Relaxed structures: P63/mmc C(0001) on F-43m BeSe(111)A

9 cells of C(0001) on 4 of BeSe(111)A, with [2-1-10] along [10-1]; the film is strained by −1.1% and −1.1% in the plane and +0.3% along its normal. The learned potential PET-MAD placed the film on the substrate, for up to three pairs of terminations. DFT then relaxed up to 6 Å on each side of the interface, with the rest of the substrate held and the rest of the film rigid, and the same atoms of each slab alone.

The interface (Be32C72Se32), relaxed in r2SCAN+rVV10:
136
Lattice="7.291 0 0 3.6455 6.3142 0 0 0 50.4" pbc="T T F"
Se 5.47 1.049 7.743
Be 1.828 3.153 7.678
Se 1.827 1.054 7.776
Se 3.643 4.205 7.778
Se 7.3 4.203 7.776
Be 3.772 2.031 8.647
Be 7.172 2.031 8.643
Be 9.114 5.4 8.646
Be 5.473 5.257 8.717
Se 3.65 2.103 10.876
Se 7.291 2.102 10.873
Se 5.47 5.261 10.893
Se 9.116 5.264 10.876
Be 3.667 0.012 11.617
Be 7.273 0.012 11.618
Be 5.471 3.134 11.617
Be 1.823 3.156 11.611
Se 0 0 13.841
Se 3.646 0 13.841
Se 1.823 3.157 13.841
Se 5.468 3.157 13.841
Be 1.823 1.052 14.585
Be 5.468 1.052 14.585
Be 3.646 4.209 14.585
Be 7.291 4.209 14.585
Se 1.823 1.052 16.818
Se 5.468 1.052 16.818
Se 3.646 4.209 16.818
Se 7.291 4.209 16.818
Be 3.646 2.105 17.562
Be 7.291 2.105 17.562
Be 5.468 5.262 17.562
Be 9.114 5.262 17.562
Se 3.646 2.105 19.794
Se 7.291 2.105 19.794
Se 5.468 5.262 19.794
Se 9.114 5.262 19.794
Be 0 0 20.539
Be 3.646 0 20.539
Be 1.823 3.157 20.539
Be 5.468 3.157 20.539
Se 0 0 22.771
Se 3.646 0 22.771
Se 1.823 3.157 22.771
Se 5.468 3.157 22.771
Be 1.823 1.052 23.515
Be 5.468 1.052 23.515
Be 3.646 4.209 23.515
Be 7.291 4.209 23.515
Se 1.815 1.048 25.746
Se 5.471 1.048 25.745
Se 3.643 4.215 25.746
Se 7.288 4.209 25.744
Be 3.643 2.104 26.44
Be 7.288 2.102 26.529
Be 5.464 5.261 26.531
Be 9.113 5.262 26.53
Se 3.641 2.103 28.743
Se 7.286 1.997 28.774
Se 5.373 5.312 28.781
Se 9.201 5.314 28.776
Be 5.571 3.215 28.872
Be 9.002 3.217 28.873
Be 7.288 6.19 28.867
C 2.135 0.366 32.323
C 4.566 0.365 32.315
C 6.996 0.366 32.308
C 0.92 1.067 32.314
C 3.351 1.067 32.32
C 5.781 1.066 32.305
C 3.351 2.47 32.321
C 5.781 2.47 32.31
C 8.211 2.47 32.317
C 2.136 3.172 32.321
C 4.565 3.172 32.318
C 6.996 3.172 32.317
C 4.565 4.576 32.324
C 6.995 4.575 32.325
C 9.427 4.576 32.322
C 3.351 5.278 32.317
C 5.78 5.277 32.328
C 8.211 5.276 32.323
C 2.14 0.383 35.693
C 4.57 0.383 35.693
C 7 0.383 35.693
C 2.14 1.786 35.693
C 4.57 1.786 35.692
C 7.001 1.786 35.693
C 3.355 2.487 35.693
C 5.785 2.487 35.692
C 8.216 2.487 35.693
C 3.355 3.891 35.693
C 5.786 3.89 35.693
C 8.216 3.89 35.693
C 4.57 4.592 35.693
C 7.001 4.592 35.693
C 9.431 4.592 35.693
C 4.57 5.995 35.693
C 7 5.996 35.693
C 9.431 5.995 35.693
C 2.177 0.404 39.041
C 4.608 0.404 39.041
C 7.038 0.404 39.041
C 0.962 1.105 39.04
C 3.392 1.105 39.04
C 5.823 1.105 39.04
C 3.392 2.508 39.041
C 5.823 2.508 39.041
C 8.253 2.508 39.041
C 2.177 3.21 39.04
C 4.608 3.21 39.04
C 7.038 3.21 39.04
C 4.608 4.613 39.041
C 7.038 4.613 39.041
C 9.468 4.613 39.041
C 3.392 5.315 39.04
C 5.823 5.315 39.04
C 8.253 5.315 39.04
C 2.163 0.399 42.562
C 4.593 0.399 42.562
C 7.024 0.399 42.562
C 2.163 1.803 42.561
C 4.593 1.803 42.561
C 7.024 1.803 42.561
C 3.378 2.504 42.562
C 5.809 2.504 42.562
C 8.239 2.504 42.562
C 3.378 3.907 42.561
C 5.809 3.907 42.561
C 8.239 3.907 42.561
C 4.593 4.609 42.562
C 7.024 4.609 42.562
C 9.454 4.609 42.562
C 4.593 6.012 42.561
C 7.024 6.012 42.561
C 9.454 6.012 42.561

The strained slab of P63/mmc C(0001) alone (C72), relaxed in r2SCAN+rVV10:
72
Lattice="7.291 0 0 3.6455 6.3142 0 0 0 24" pbc="T T F"
C 2.096 0.376 6.799
C 4.526 0.376 6.799
C 6.957 0.376 6.799
C 0.881 1.077 6.799
C 3.311 1.078 6.799
C 5.741 1.077 6.799
C 3.311 2.481 6.799
C 5.741 2.48 6.799
C 8.171 2.48 6.799
C 2.096 3.182 6.799
C 4.526 3.182 6.799
C 6.956 3.182 6.8
C 4.526 4.585 6.799
C 6.956 4.585 6.799
C 9.386 4.585 6.799
C 3.311 5.287 6.799
C 5.741 5.287 6.799
C 8.171 5.287 6.799
C 2.129 0.398 10.272
C 4.56 0.398 10.272
C 6.99 0.398 10.272
C 2.128 1.801 10.272
C 4.559 1.801 10.272
C 6.989 1.801 10.272
C 3.344 2.502 10.272
C 5.774 2.503 10.272
C 8.204 2.502 10.272
C 3.344 3.905 10.272
C 5.774 3.906 10.272
C 8.204 3.906 10.272
C 4.559 4.607 10.272
C 6.989 4.607 10.272
C 9.42 4.607 10.272
C 4.559 6.01 10.272
C 6.99 6.011 10.272
C 9.42 6.01 10.272
C 2.156 0.399 13.735
C 4.586 0.399 13.735
C 7.016 0.399 13.735
C 0.941 1.1 13.735
C 3.371 1.1 13.735
C 5.801 1.1 13.735
C 3.371 2.503 13.735
C 5.801 2.503 13.735
C 8.232 2.503 13.735
C 2.156 3.205 13.735
C 4.586 3.205 13.735
C 7.016 3.205 13.735
C 4.586 4.608 13.735
C 7.016 4.608 13.735
C 9.447 4.608 13.735
C 3.371 5.309 13.735
C 5.801 5.309 13.735
C 8.232 5.309 13.735
C 2.142 0.394 17.256
C 4.572 0.394 17.256
C 7.002 0.394 17.256
C 2.142 1.798 17.256
C 4.572 1.798 17.256
C 7.002 1.798 17.256
C 3.357 2.499 17.256
C 5.787 2.499 17.256
C 8.217 2.499 17.256
C 3.357 3.902 17.256
C 5.787 3.902 17.256
C 8.218 3.902 17.256
C 4.572 4.604 17.256
C 7.002 4.604 17.256
C 9.433 4.604 17.256
C 4.572 6.007 17.256
C 7.002 6.007 17.256
C 9.433 6.007 17.256

The interface (Be32C72Se32), relaxed in r2SCAN+rVV10:
136
Lattice="7.291 0 0 3.6455 6.3142 0 0 0 50.4" pbc="T T F"
Se 1.846 1.063 6.678
Se 5.451 1.058 6.672
Se 3.643 4.186 6.672
Be 3.651 2.104 7.54
Be 7.292 1.642 7.599
Be 5.066 5.489 7.599
Be 9.51 5.487 7.597
Se 7.293 2.123 9.748
Se 5.487 5.253 9.75
Se 9.098 5.252 9.746
Se 3.647 2.105 9.774
Be 0 0 10.502
Be 3.647 0.022 10.497
Be 1.843 3.148 10.497
Be 5.451 3.147 10.496
Se 0 0 12.724
Se 3.646 0 12.724
Se 1.823 3.157 12.724
Se 5.468 3.157 12.724
Be 1.823 1.052 13.468
Be 5.468 1.052 13.468
Be 3.646 4.209 13.468
Be 7.291 4.209 13.468
Se 1.823 1.052 15.7
Se 5.468 1.052 15.7
Se 3.646 4.209 15.7
Se 7.291 4.209 15.7
Be 3.646 2.105 16.444
Be 7.291 2.105 16.444
Be 5.468 5.262 16.444
Be 9.114 5.262 16.444
Se 3.646 2.105 18.677
Se 7.291 2.105 18.677
Se 5.468 5.262 18.677
Se 9.114 5.262 18.677
Be 0 0 19.421
Be 3.646 0 19.421
Be 1.823 3.157 19.421
Be 5.468 3.157 19.421
Se 0 0 21.653
Se 3.646 0 21.653
Se 1.823 3.157 21.653
Se 5.468 3.157 21.653
Be 1.823 1.052 22.397
Be 5.468 1.052 22.397
Be 3.646 4.209 22.397
Be 7.291 4.209 22.397
Se 5.468 1.116 24.608
Se 3.699 4.179 24.608
Se 7.238 4.179 24.608
Se 1.824 1.054 24.71
Be 9.114 5.263 25.006
Be 3.63 2.097 25.498
Be 7.308 2.097 25.497
Be 5.469 5.281 25.496
Se 9.114 5.264 27.073
Se 3.616 2.088 27.857
Se 7.32 2.09 27.856
Se 5.47 5.295 27.855
Be 5.468 3.157 28.017
Be 9.115 3.578 28.452
Be 7.654 6.106 28.452
Be 10.576 6.106 28.45
Se 9.117 5.266 30.044
C 0.643 0.392 33.315
C 3.074 0.392 33.316
C 5.504 0.39 33.332
C 3.074 1.795 33.313
C 5.504 1.793 33.314
C 7.935 1.795 33.311
C 1.859 2.498 33.316
C 4.289 2.495 33.312
C 6.719 2.497 33.311
C 4.289 3.899 33.315
C 6.718 3.9 33.316
C 9.149 3.9 33.334
C 3.074 4.601 33.333
C 5.504 4.601 33.311
C 7.934 4.601 33.334
C 5.504 6.003 33.311
C 7.934 6.004 33.333
C 10.365 6.003 33.332
C 0.685 0.428 36.68
C 3.115 0.428 36.68
C 5.545 0.428 36.681
C 1.9 1.13 36.68
C 4.33 1.13 36.68
C 6.761 1.129 36.68
C 1.9 2.533 36.68
C 4.331 2.532 36.68
C 6.761 2.532 36.68
C 3.116 3.234 36.68
C 5.546 3.234 36.679
C 7.976 3.234 36.68
C 3.115 4.638 36.681
C 5.546 4.637 36.68
C 7.976 4.637 36.681
C 4.331 5.339 36.681
C 6.761 5.338 36.681
C 9.191 5.339 36.682
C 0.649 0.407 40.023
C 3.079 0.407 40.023
C 5.509 0.407 40.023
C 3.079 1.81 40.023
C 5.509 1.81 40.023
C 7.939 1.81 40.023
C 1.864 2.512 40.023
C 4.294 2.512 40.023
C 6.724 2.512 40.023
C 4.294 3.915 40.023
C 6.724 3.915 40.023
C 9.155 3.915 40.023
C 3.079 4.617 40.023
C 5.509 4.617 40.023
C 7.94 4.617 40.023
C 5.509 6.02 40.023
C 7.939 6.02 40.023
C 10.37 6.02 40.023
C 0.634 0.412 43.544
C 3.065 0.412 43.544
C 5.495 0.412 43.544
C 1.85 1.113 43.544
C 4.28 1.113 43.544
C 6.71 1.113 43.544
C 1.85 2.516 43.544
C 4.28 2.516 43.544
C 6.71 2.516 43.544
C 3.065 3.218 43.544
C 5.495 3.218 43.544
C 7.926 3.218 43.544
C 3.065 4.621 43.544
C 5.495 4.621 43.544
C 7.925 4.621 43.544
C 4.28 5.322 43.544
C 6.71 5.322 43.544
C 9.141 5.322 43.544
